Relaxed structures: Pm-3m KHgF3(100) on P42/mnm GeO2(100)

2 cells of KHgF3(100) on 3 of GeO2(100), with [010] along [010]; the film is strained by −2.5% and −4.4% in the plane and +3.2% along its normal. The learned potential PET-MAD placed the film on the substrate, for up to three pairs of terminations. DFT then relaxed up to 6 Å on each side of the interface, with the rest of the substrate held and the rest of the film rigid, and the same atoms of each slab alone.

The interface (30 F, 24 Ge, 10 Hg, 10 K and 48 O atoms), relaxed in r2SCAN+rVV10:
122
Lattice="0 4.3996 0 -8.6258 0 0 0 0 53.76" pbc="T T F"
O -5.751 1.603 6.985
O -2.876 1.603 6.985
O -0.001 1.603 6.985
Ge -7.189 2.125 7.957
Ge -4.314 2.125 7.957
Ge -1.438 2.125 7.957
O -5.75 3.203 8.728
O -2.875 3.203 8.728
O 0 3.203 8.728
O -7.188 0.923 9.342
O -4.313 0.923 9.342
O -1.438 0.923 9.342
Ge -5.75 0.002 10.156
Ge -2.875 0.002 10.156
Ge 0 0.002 10.156
O -7.188 3.545 11
O -4.312 3.545 11
O -1.437 3.545 11
O -5.751 1.345 11.507
O -2.875 1.345 11.507
O 0 1.345 11.507
Ge -7.188 2.2 12.358
Ge -4.313 2.2 12.358
Ge -1.438 2.2 12.358
O -5.751 3.055 13.214
O -2.875 3.055 13.214
O 0 3.055 13.214
O -7.188 0.856 13.703
O -4.313 0.856 13.703
O -1.438 0.856 13.703
Ge -5.751 0 14.558
Ge -2.875 0 14.558
Ge 0 0 14.558
O -7.188 3.544 15.414
O -4.313 3.544 15.414
O -1.438 3.544 15.414
O -5.751 1.344 15.902
O -2.875 1.344 15.902
O 0 1.344 15.902
Ge -7.188 2.2 16.758
Ge -4.313 2.2 16.758
Ge -1.438 2.2 16.758
O -5.751 3.055 17.614
O -2.875 3.055 17.614
O 0 3.055 17.614
O -7.188 0.856 18.102
O -4.313 0.856 18.102
O -1.438 0.856 18.102
Ge -5.751 0 18.958
Ge -2.875 0 18.958
Ge 0 0 18.958
O -7.194 3.541 19.811
O -4.313 3.538 19.789
O -1.432 3.541 19.811
O -5.768 1.338 20.302
O -2.859 1.338 20.303
O 0 1.346 20.34
Ge -4.313 2.182 21.093
Ge -7.21 2.219 21.193
Ge -1.416 2.219 21.193
O -5.726 3.1 21.933
O -2.901 3.099 21.934
O 0 3.125 22.053
O -4.313 0.99 22.535
O -7.15 0.957 22.589
O -1.478 0.956 22.587
Ge -5.732 4.325 23.263
Ge -2.895 4.324 23.263
Ge -0.002 0.057 23.542
O -7.088 3.639 24.25
O -1.54 3.638 24.251
O -4.314 3.806 24.286
F 0 1.298 24.803
Hg -6.386 2.986 26.27
Hg -2.25 2.987 26.27
F -6.317 0.832 26.695
F -2.316 0.834 26.691
F -4.317 2.969 27.251
F -7.068 3.022 28.395
F -1.57 3.023 28.396
K -4.317 0.781 28.59
K -0.006 0.825 28.586
F -6.476 0.83 30.669
F -2.163 0.83 30.669
Hg -6.476 3.03 30.669
F -4.319 3.03 30.669
Hg -2.163 3.03 30.669
F -0.006 3.03 30.669
K -4.319 0.83 32.996
K -0.006 0.83 32.996
F -6.476 3.03 32.996
F -2.163 3.03 32.996
F -6.476 0.83 35.324
F -2.163 0.83 35.324
Hg -6.476 3.03 35.324
F -4.319 3.03 35.324
Hg -2.163 3.03 35.324
F -0.006 3.03 35.324
K -4.319 0.83 37.651
K -0.006 0.83 37.651
F -6.476 3.03 37.651
F -2.163 3.03 37.651
F -6.476 0.83 39.979
F -2.163 0.83 39.979
Hg -6.476 3.03 39.979
F -4.319 3.03 39.979
Hg -2.163 3.03 39.979
F -0.006 3.03 39.979
K -4.32 0.589 42.123
K -0.007 0.589 42.123
F -6.484 3.451 42.279
F -2.172 3.451 42.279
F -4.348 2.452 43.957
F -0.035 2.452 43.957
Hg -6.513 2.882 44.527
Hg -2.2 2.882 44.527
F -6.713 0.666 44.944
F -2.4 0.666 44.944
K -4.505 0.76 46.449
K -0.192 0.76 46.449
F -5.853 2.933 46.707
F -1.54 2.933 46.707

The strained slab of Pm-3m KHgF3(100) alone (30 F, 10 Hg and 10 K atoms), relaxed in r2SCAN+rVV10:
50
Lattice="0 4.3996 0 -8.6258 0 0 0 0 34.56" pbc="T T F"
F -8.288 3.106 6.628
Hg -1.718 3.101 7.363
Hg -6.249 3.098 7.515
F -3.972 3.098 7.651
F -6.013 0.898 7.848
F -1.706 0.901 7.755
K -3.817 0.899 9.438
F -7.053 3.096 9.647
F -1.924 3.102 9.659
K -8.553 0.896 9.934
F -6.476 0.896 11.956
F -2.163 0.896 11.956
Hg -6.476 3.096 11.956
F -4.319 3.096 11.956
Hg -2.163 3.096 11.956
F -0.006 3.096 11.956
K -4.319 0.896 14.283
K -0.006 0.896 14.283
F -6.476 3.096 14.283
F -2.163 3.096 14.283
F -6.476 0.896 16.611
F -2.163 0.896 16.611
Hg -6.476 3.096 16.611
F -4.319 3.096 16.611
Hg -2.163 3.096 16.611
F -0.006 3.096 16.611
K -4.319 0.896 18.939
K -0.006 0.896 18.939
F -6.476 3.096 18.939
F -2.163 3.096 18.939
F -6.476 0.896 21.266
F -2.163 0.896 21.266
Hg -6.476 3.096 21.266
F -4.319 3.096 21.266
Hg -2.163 3.096 21.266
F -0.006 3.096 21.266
K -4.321 0.655 23.41
K -0.008 0.655 23.41
F -6.485 3.517 23.566
F -2.172 3.517 23.566
F -4.349 2.518 25.244
F -0.036 2.518 25.244
Hg -6.513 2.948 25.814
Hg -2.2 2.948 25.814
F -6.714 0.732 26.232
F -2.401 0.732 26.232
K -4.505 0.826 27.736
K -0.192 0.826 27.736
F -5.853 2.999 27.994
F -1.54 2.999 27.994

The interface (30 F, 24 Ge, 10 Hg, 10 K and 48 O atoms), relaxed in r2SCAN+rVV10:
122
Lattice="0 4.3996 0 -8.6258 0 0 0 0 53.76" pbc="T T F"
O -5.751 1.603 7.402
O -2.876 1.603 7.402
O -0.001 1.603 7.402
Ge -7.189 2.125 8.375
Ge -4.314 2.125 8.375
Ge -1.438 2.125 8.375
O -5.75 3.203 9.145
O -2.875 3.203 9.145
O 0 3.203 9.145
O -7.188 0.923 9.759
O -4.313 0.923 9.759
O -1.438 0.923 9.759
Ge -5.75 0.002 10.573
Ge -2.875 0.002 10.573
Ge 0 0.002 10.573
O -7.188 3.545 11.418
O -4.312 3.545 11.418
O -1.437 3.545 11.418
O -5.751 1.345 11.925
O -2.875 1.345 11.925
O 0 1.345 11.925
Ge -7.188 2.2 12.776
Ge -4.313 2.2 12.776
Ge -1.438 2.2 12.776
O -5.751 3.055 13.632
O -2.875 3.055 13.632
O 0 3.055 13.632
O -7.188 0.856 14.12
O -4.313 0.856 14.12
O -1.438 0.856 14.12
Ge -5.751 0 14.976
Ge -2.875 0 14.976
Ge 0 0 14.976
O -7.188 3.544 15.832
O -4.313 3.544 15.832
O -1.438 3.544 15.832
O -5.751 1.344 16.32
O -2.875 1.344 16.32
O 0 1.344 16.32
Ge -7.188 2.2 17.176
Ge -4.313 2.2 17.176
Ge -1.438 2.2 17.176
O -5.751 3.055 18.031
O -2.875 3.055 18.031
O 0 3.055 18.031
O -7.188 0.856 18.52
O -4.313 0.856 18.52
O -1.438 0.856 18.52
Ge -5.751 0 19.375
Ge -2.875 0 19.375
Ge 0 0 19.375
O -7.188 3.544 20.231
O -4.317 3.538 20.214
O -1.433 3.538 20.214
O -8.61 1.347 20.736
O -5.767 1.348 20.735
O -2.874 1.332 20.709
Ge -4.335 2.188 21.546
Ge -1.414 2.188 21.545
Ge -7.188 2.238 21.631
O -2.874 3.067 22.325
O -5.725 3.119 22.425
O -0.025 3.119 22.426
O -4.281 0.949 22.962
O -1.466 0.949 22.962
O -7.187 0.969 22.998
Ge -2.874 4.279 23.62
Ge -5.742 0.008 23.845
Ge -0.004 0.01 23.843
O -7.188 3.673 24.686
O -4.229 3.684 24.684
O -1.517 3.688 24.69
F -5.566 1.264 25.255
F -0.182 1.272 25.251
K -2.881 1.982 26.007
K -7.184 2.271 26.693
Hg -5.054 0.013 27.302
Hg -0.709 4.396 27.262
F -2.876 4.214 27.52
F -4.87 2.226 27.824
F -0.868 2.212 27.848
F -7.2 0.061 28.048
F -4.856 0.048 29.639
F -0.846 0.007 29.633
K -2.95 2.342 29.787
K -7.388 2.265 29.984
F -7.29 0.079 31.927
Hg -5.133 0.079 31.927
F -2.977 0.079 31.927
Hg -0.821 0.079 31.927
F -5.133 2.278 31.927
F -0.821 2.278 31.927
F -5.133 0.079 34.254
F -0.821 0.079 34.254
K -7.29 2.278 34.254
K -2.977 2.278 34.254
F -7.29 0.079 36.582
Hg -5.133 0.079 36.582
F -2.977 0.079 36.582
Hg -0.821 0.079 36.582
F -5.133 2.278 36.582
F -0.821 2.278 36.582
F -5.133 0.079 38.91
F -0.821 0.079 38.91
K -7.29 2.278 38.91
K -2.977 2.278 38.91
F -7.29 0.079 41.237
Hg -5.133 0.079 41.237
F -2.977 0.079 41.237
Hg -0.821 0.079 41.237
F -5.133 2.278 41.237
F -0.821 2.278 41.237
F -4.745 0.067 43.533
F -0.432 0.067 43.533
K -7.542 2.275 43.537
K -3.229 2.275 43.537
F -5.478 2.268 45.289
F -1.165 2.268 45.289
Hg -5.37 0.071 45.775
Hg -1.057 0.071 45.775
F -7.515 0.057 46.19
F -3.202 0.057 46.19

The strained slab of Pm-3m KHgF3(100) alone (30 F, 10 Hg and 10 K atoms), relaxed in r2SCAN+rVV10:
50
Lattice="0 4.3996 0 -8.6258 0 0 0 0 34.56" pbc="T T F"
K -3.199 1.698 6.775
F -0.773 0.793 6.906
F -5.567 0.581 6.986
K -7.407 2.35 7.55
F -3.138 3.853 8.105
Hg -1.111 0.082 8.99
Hg -5.142 0.081 9.119
F -7.459 0.03 9.438
F -0.972 2.296 9.495
F -5.51 2.287 9.56
F -4.475 0.108 11.242
K -7.588 2.228 11.247
F -1.158 0.115 11.27
K -2.951 2.316 11.52
F -7.262 0.095 13.553
Hg -5.105 0.095 13.553
F -2.949 0.095 13.553
Hg -0.793 0.095 13.553
F -5.105 2.295 13.553
F -0.793 2.295 13.553
F -5.105 0.095 15.88
F -0.793 0.095 15.88
K -7.262 2.295 15.88
K -2.949 2.295 15.88
F -7.262 0.095 18.208
Hg -5.105 0.095 18.208
F -2.949 0.095 18.208
Hg -0.793 0.095 18.208
F -5.105 2.295 18.208
F -0.793 2.295 18.208
F -5.105 0.095 20.535
F -0.793 0.095 20.535
K -7.262 2.295 20.535
K -2.949 2.295 20.535
F -7.262 0.095 22.863
Hg -5.105 0.095 22.863
F -2.949 0.095 22.863
Hg -0.793 0.095 22.863
F -5.105 2.295 22.863
F -0.793 2.295 22.863
F -4.717 0.084 25.159
F -0.405 0.084 25.159
K -7.514 2.291 25.163
K -3.201 2.291 25.163
F -5.45 2.285 26.915
F -1.137 2.285 26.915
Hg -5.342 0.088 27.4
Hg -1.029 0.088 27.4
F -7.487 0.073 27.816
F -3.174 0.073 27.816
